Relaxed structures from a DFT study of an ordered monolayer of the thiol C4H10S (R-SH → RS* + ½ H2, R = butyl) on bare W(110)

They can include metastable forms, forms that only their symmetry keeps from distorting, and reference structures, such as a clean host or a free molecule. Many lattices were held, and may come from another functional. Learned potentials proposed many of the starting structures, and made any amorphous part.

A slab (4 C, 9 H, 1 S and 12 W atoms), relaxed in rev-vdW-DF2 with the first 6 atoms held:
26
Lattice="0.9126 5.1624 0 -3.6504 2.5812 0 0 0 30" pbc="T T F"
W -1.825 1.291 1
W -2.738 3.872 1
W 0 3.872 1
W 0 0 3.235
W -0.913 2.581 3.235
W -1.825 5.162 3.235
W -2.726 3.891 5.475
W 0 3.872 5.489
W -0.926 6.437 5.476
W 0.004 0.028 7.656
W -0.939 2.566 7.659
W -1.835 5.166 7.774
S 0.186 3.748 9.433
C 0.236 3.729 11.311
H -1.06 2.017 11.385
H -3.006 4.213 11.633
H -0.479 4.514 11.608
H -2.397 6.636 11.584
C -0.137 2.374 11.885
C -0.351 2.442 13.403
H -1.123 3.203 13.62
H -0.783 5.895 13.562
H 0.011 0.336 13.857
H -3.078 5.386 13.89
C -0.762 1.105 14.016
H -0.93 1.194 15.101

A slab (4 C, 9 H, 1 S and 12 W atoms), relaxed in rev-vdW-DF2 with the first 6 atoms held:
26
Lattice="0.9126 5.1624 0 -3.6504 2.5812 0 0 0 30" pbc="T T F"
W -1.825 1.291 1
W -2.738 3.872 1
W 0 3.872 1
W 0 0 3.235
W -0.913 2.581 3.235
W -1.825 5.162 3.235
W -2.731 3.871 5.478
W 0.003 3.869 5.491
W -0.911 6.446 5.478
W -3.631 2.583 7.696
W -0.906 2.565 7.692
W -1.814 5.156 7.665
S -0.421 4.161 9.524
H -2.45 4.381 10.802
H -1.479 5.894 10.855
C -1.446 4.799 10.977
H -2.453 7.536 11.938
H -0.653 3.288 12.302
C -0.853 4.377 12.312
H -0.704 1.059 12.67
C 0.417 5.135 12.701
H -1.622 4.536 13.093
C -2.721 7.326 14.087
H -2.57 6.236 14.16
H -2.675 2.65 14.323
H 0.206 5.028 14.87

A slab (4 C, 9 H, 1 S and 12 W atoms), relaxed in rev-vdW-DF2 with the first 6 atoms held:
26
Lattice="0.9126 5.1624 0 -3.6504 2.5812 0 0 0 30" pbc="T T F"
W -1.825 1.291 1
W -2.738 3.872 1
W 0 3.872 1
W 0 0 3.235
W -0.913 2.581 3.235
W -1.825 5.162 3.235
W -2.733 3.874 5.5
W 0.004 3.873 5.463
W -0.911 6.451 5.496
W -1.816 5.152 7.62
W -3.649 2.583 7.711
W -0.897 2.556 7.718
S -2.334 2.534 9.775
H -1.065 5.278 10
C -1.493 6.069 10.664
H -2.563 5.853 10.827
H -0.559 1.128 11.756
C -0.718 6.119 11.975
H -0.503 3.98 12.222
H -1.979 1.827 12.564
C -0.886 4.84 12.801
H -1.964 4.645 12.953
H 0.893 5.147 14.031
C -0.18 4.922 14.154
H -0.263 3.975 14.712
H -0.616 5.719 14.779

A slab (8 C, 18 H, 2 S and 28 W atoms), relaxed in rev-vdW-DF2 with the first 14 atoms held:
56
Lattice="-9.1259 2.5812 0 -0.9126 -5.1624 0 0 0 30" pbc="T T F"
W -2.738 -3.872 1
W -9.126 -1.291 1
W -6.388 -1.291 1
W -3.65 -1.291 1
W -0.913 -1.291 1
W -7.301 1.291 1
W -4.563 1.291 1
W -7.301 -2.581 3.235
W -4.563 -2.581 3.235
W -1.825 -2.581 3.235
W -8.213 0 3.235
W -5.476 0 3.235
W -2.738 0 3.235
W 0 0 3.235
W -5.475 -3.852 5.475
W -2.735 -3.887 5.483
W -9.115 -1.288 5.477
W -6.385 -1.288 5.489
W -3.652 -1.289 5.498
W -0.916 -1.295 5.492
W -7.312 1.286 5.475
W -10.009 -2.555 7.714
W -7.336 -2.61 7.71
W -4.524 -2.616 7.695
W -1.825 -2.583 7.703
W -8.216 0.001 7.653
W -5.477 0.002 7.69
W -2.775 0.025 7.688
S -5.948 -1.613 9.43
S -1.352 -0.934 9.46
H -2.763 -4.523 11.183
H -4.949 -3.705 11.234
C -1.718 -0.454 11.225
C -5.714 -1.693 11.27
H -4.77 -1.153 11.443
H -9.3 -0.261 11.359
H -2.679 -0.938 11.463
H -6.543 -1.101 11.691
H -5.75 1.573 11.661
C -5.678 -3.109 11.816
H -8.774 2.13 11.823
C -0.608 -0.88 12.172
C -0.474 -2.397 12.326
H -1.467 -2.825 12.564
H -0.811 -0.427 13.163
H -7.616 0.261 13.224
C -5.305 -3.106 13.305
H -4.321 -2.615 13.426
C -8.602 -0.193 13.42
H -3.591 0.029 13.431
H -8.464 -1.283 13.491
H -5.316 0.151 13.844
H -6.026 -2.479 13.861
C -4.344 0.662 13.928
H -8.938 0.168 14.406
H -4.085 0.711 14.997

A slab (8 C, 18 H, 2 S and 28 W atoms), relaxed in rev-vdW-DF2 with the first 14 atoms held:
56
Lattice="4.563 10.3248 0 -3.6504 2.5812 0 0 0 30" pbc="T T F"
W -1.825 1.291 1
W -2.738 3.872 1
W 0 3.872 1
W -0.913 6.453 1
W 1.825 6.453 1
W 0.913 9.034 1
W 3.65 9.034 1
W 0 0 3.235
W -0.913 2.581 3.235
W -1.825 5.162 3.235
W 0.913 5.162 3.235
W 0 7.744 3.235
W 2.738 7.744 3.235
W 1.825 10.325 3.235
W 3.647 9.033 5.449
W -2.735 3.872 5.491
W 0 3.858 5.479
W -0.911 6.46 5.485
W 1.821 6.452 5.491
W 0.91 9.041 5.501
W 2.736 11.609 5.502
W -0.918 2.59 7.69
W 0.946 5.134 7.69
W -1.847 5.196 7.695
W 0.019 7.746 7.695
W 2.783 7.763 7.697
W 1.825 10.33 7.655
W 4.519 10.318 7.703
S -2.339 3.539 9.508
S 1.403 6.727 9.5
H -1.407 1.779 10.879
H -0.55 6.893 10.872
H 0.448 9.238 10.878
H 0.312 3.619 10.964
C -1.681 2.819 11.119
C 0.506 7.095 11.12
H 2.835 8.829 11.304
C -0.527 3.622 11.687
C 0.726 8.497 11.652
H -2.555 2.813 11.794
H -0.844 4.673 11.805
H 0.875 6.327 11.819
C 2.139 8.777 12.162
H 1.803 10.914 12.392
H 0.008 8.635 12.486
H 2.476 7.932 12.79
H 0.242 2.018 12.92
C -0.062 3.074 13.043
H -1.69 6.468 12.957
C 2.2 10.069 12.974
H 3.231 10.317 13.274
C 1.095 3.874 13.64
H -0.914 3.067 13.748
H 0.802 4.921 13.824
H 1.595 9.986 13.893
H 1.43 3.447 14.597

A slab (8 C, 18 H, 2 S and 28 W atoms), relaxed in rev-vdW-DF2 with the first 14 atoms held:
56
Lattice="0 7.7436 0 -6.3882 2.5812 0 0 0 30" pbc="T T F"
W -1.825 1.291 1
W -5.476 3.872 1
W -2.738 3.872 1
W 0 3.872 1
W -3.65 6.453 1
W -0.913 6.453 1
W -4.563 9.034 1
W 0 0 3.235
W -3.65 2.581 3.235
W -0.913 2.581 3.235
W -4.563 5.162 3.235
W -1.825 5.162 3.235
W -5.476 7.744 3.235
W -2.738 7.744 3.235
W -1.815 1.292 5.478
W -5.484 3.853 5.464
W -2.738 3.873 5.486
W -6.38 6.472 5.473
W -3.661 6.455 5.486
W -0.931 6.456 5.515
W -4.546 9.029 5.515
W -3.674 2.627 7.674
W -0.939 2.611 7.65
W -4.537 5.126 7.655
W -1.8 5.115 7.683
W -5.542 7.793 7.737
W -6.334 10.298 7.717
W -2.732 7.747 7.801
S -4.216 6.699 9.435
S -1.231 1.053 9.467
H -5.101 3.417 10.939
H -1.826 6.086 10.964
H -2.888 4.699 11.193
C -0.821 1.094 11.294
C -3.9 6.602 11.259
H -5.954 9.666 11.313
H -0.797 2.171 11.529
C -5.887 2.991 11.592
C -2.692 5.727 11.553
H -3.764 7.646 11.585
H -4.831 6.206 11.699
H -1.67 8.377 11.822
H -3.383 2.697 12.706
H -0.224 5.26 12.758
C -2.337 5.711 13.045
C -5.489 3.139 13.065
H -1.236 3.828 13.054
H -5.376 4.213 13.304
C -1.085 4.883 13.335
H -4.33 9.05 13.286
C -4.193 2.395 13.391
H -2.184 6.748 13.398
H -3.191 5.317 13.626
H -6.303 2.768 13.715
H -3.857 2.59 14.422
H -0.819 4.91 14.403

A slab (4 C, 9 H, 1 S and 16 W atoms), relaxed in rev-vdW-DF2 with the first 8 atoms held:
30
Lattice="-5.4756 0 0 -0.9126 -5.1624 0 0 0 30" pbc="T T F"
W -5.476 -3.872 1
W -2.738 -3.872 1
W -3.65 -1.291 1
W -0.913 -1.291 1
W -4.563 -2.581 3.235
W -1.825 -2.581 3.235
W -2.738 0 3.235
W 0 0 3.235
W -5.475 -3.871 5.505
W -2.738 -3.87 5.485
W -3.653 -1.315 5.472
W -0.897 -1.274 5.476
W -4.604 -2.554 7.728
W -1.778 -2.569 7.705
W -5.438 -0.036 7.68
W -2.749 -0.018 7.675
S -3.099 -3.624 9.414
H -1.176 -0.703 10.886
H -0.835 -4.625 10.956
C -2.833 -3.88 11.245
C -1.778 -4.956 11.436
H -2.537 -2.898 11.649
H -3.816 -4.168 11.651
H -5.392 -2.175 12.513
H -4.09 -0.972 12.579
C -0.607 -0.143 12.904
C -5.05 -1.265 13.036
H -1.555 -0.45 13.383
H -1.175 -4.409 13.451
H -4.861 -1.524 14.089

A slab (4 C, 9 H, 1 S and 16 W atoms), relaxed in rev-vdW-DF2 with the first 8 atoms held:
30
Lattice="5.4756 0 0 -1.8252 5.1624 0 0 0 30" pbc="T T F"
W 0.913 1.291 1
W 3.65 1.291 1
W 0 3.872 1
W 2.738 3.872 1
W 0 0 3.235
W 2.738 0 3.235
W -0.913 2.581 3.235
W 1.825 2.581 3.235
W 0.922 1.282 5.446
W 3.652 1.29 5.508
W 0.001 3.87 5.507
W 2.735 3.873 5.488
W 0.032 0.011 7.703
W 2.699 0.027 7.743
W 1.829 2.548 7.702
W -0.873 2.555 7.658
S 2.322 4.158 9.427
H 3.842 2.484 11.105
C 2.321 3.995 11.282
H 1.448 3.359 11.499
H -1.02 4.083 11.557
C 3.63 3.369 11.738
H 2.158 5.007 11.689
H -0.204 1.546 13.037
C 3.602 2.945 13.211
H 2.81 2.187 13.352
H 0.256 3.157 13.632
C -0.529 2.385 13.677
H 3.32 3.806 13.843
H -0.578 2.019 14.714

A slab (4 C, 9 H, 1 S and 16 W atoms), relaxed in rev-vdW-DF2 with the first 8 atoms held:
30
Lattice="3.6504 5.1624 0 -3.6504 2.5812 0 0 0 30" pbc="T T F"
W -1.825 1.291 1
W 0.913 1.291 1
W 0 3.872 1
W 2.738 3.872 1
W 0 0 3.235
W -0.913 2.581 3.235
W 1.825 2.581 3.235
W 0.913 5.162 3.235
W -1.833 1.299 5.459
W -2.739 3.865 5.499
W 0.004 3.869 5.497
W -0.909 6.455 5.498
W 0.018 7.726 7.645
W -0.942 2.586 7.707
W 1.82 2.581 7.689
W 0.901 5.188 7.705
S 0.476 3.569 9.525
H -0.384 6.567 10.495
H -1.931 4.656 11.005
C 1.4 3.123 11.121
C 2.557 4.078 11.342
H 2.19 5.121 11.319
H 0.638 3.187 11.916
H -2.12 2.106 11.971
H 0 5.349 12.677
C -0.349 6.398 12.656
C -2.809 2.182 12.83
H -3.147 3.23 12.891
H 2.606 3.927 13.508
H -2.242 1.956 13.747
